Relaxed crystal structures

ZnIn2SnO6 (R3), relaxed in r2SCAN:
{"group": "R3", "cell": {"a": 5.398, "c": 14.326}, "sites": [["Zn", "3a", 0, 0, 0], ["In", "3a", 0, 0, 0.2199], ["In", "3a", 0, 0, 0.7235], ["Sn", "3a", 0, 0, 0.5121], ["O", "9b", 0.012, 0.7118, 0.6112], ["O", "9b", 0.0198, 0.3137, 0.1135]]}

ZnIn2SnO6 (Ibca), relaxed in r2SCAN:
{"group": "Ibca", "cell": {"a": 9.984, "b": 9.957, "c": 9.965}, "sites": [["Sn", "8b", 0.25, 0.25, 0.25], ["Zn", "8c", 0.4673, 0, 0.25], ["In", "8d", 0.25, 0.466, 0], ["In", "8e", 0, 0.25, 0.4626], ["O", "16f", 0.385, 0.1606, 0.3817], ["O", "16f", 0.3829, 0.3876, 0.1629], ["O", "16f", 0.1588, 0.3818, 0.3838]]}

ZnIn2O4 (Fd-3m), relaxed in PBEsol:
{"group": "Fd-3m", "origin": 2, "cell": {"a": 8.922}, "sites": [["Zn", "8a", 0.125, 0.125, 0.125], ["In", "16d", 0.5, 0.5, 0.5], ["O", "32e", 0.2557, 0.2557, 0.2557]]}

BaZn(SeO3)2 (P21/c), relaxed in r2SCAN:
{"group": "P2_1/c", "cell": {"a": 5.552, "b": 16.6, "c": 8.53, "beta": 123.26}, "sites": [["Ba", "4e", 0.0237, 0.2186, 0.1482], ["Zn", "4e", 0.2616, 0.0806, 0.9044], ["Se", "4e", 0.2852, 0.5661, 0.1701], ["Se", "4e", 0.4508, 0.6326, 0.8362], ["O", "4e", 0.0849, 0.6491, 0.6904], ["O", "4e", 0.1079, 0.6533, 0.1036], ["O", "4e", 0.191, 0.5298, 0.3184], ["O", "4e", 0.3667, 0.0928, 0.1638], ["O", "4e", 0.4548, 0.2179, 0.5408], ["O", "4e", 0.4563, 0.1521, 0.8225]]}

BaZn(SeO3)2 (P21/c), relaxed in r2SCAN:
{"group": "P2_1/n", "cell": {"a": 5.175, "b": 14.659, "c": 9.362, "beta": 84.46}, "sites": [["Ba", "4e", 0.1885, 0.9053, 0.1436], ["Zn", "4e", 0.803, 0.8062, 0.8534], ["Se", "4e", 0.3294, 0.9301, 0.7581], ["Se", "4e", 0.2932, 0.6789, 0.0058], ["O", "4e", 0.0333, 0.9256, 0.8559], ["O", "4e", 0.528, 0.9049, 0.8904], ["O", "4e", 0.3633, 0.0441, 0.7451], ["O", "4e", 1.0564, 0.756, -0.019], ["O", "4e", 0.9129, 0.7704, 0.6508], ["O", "4e", 0.5351, 0.7011, 0.8746]]}
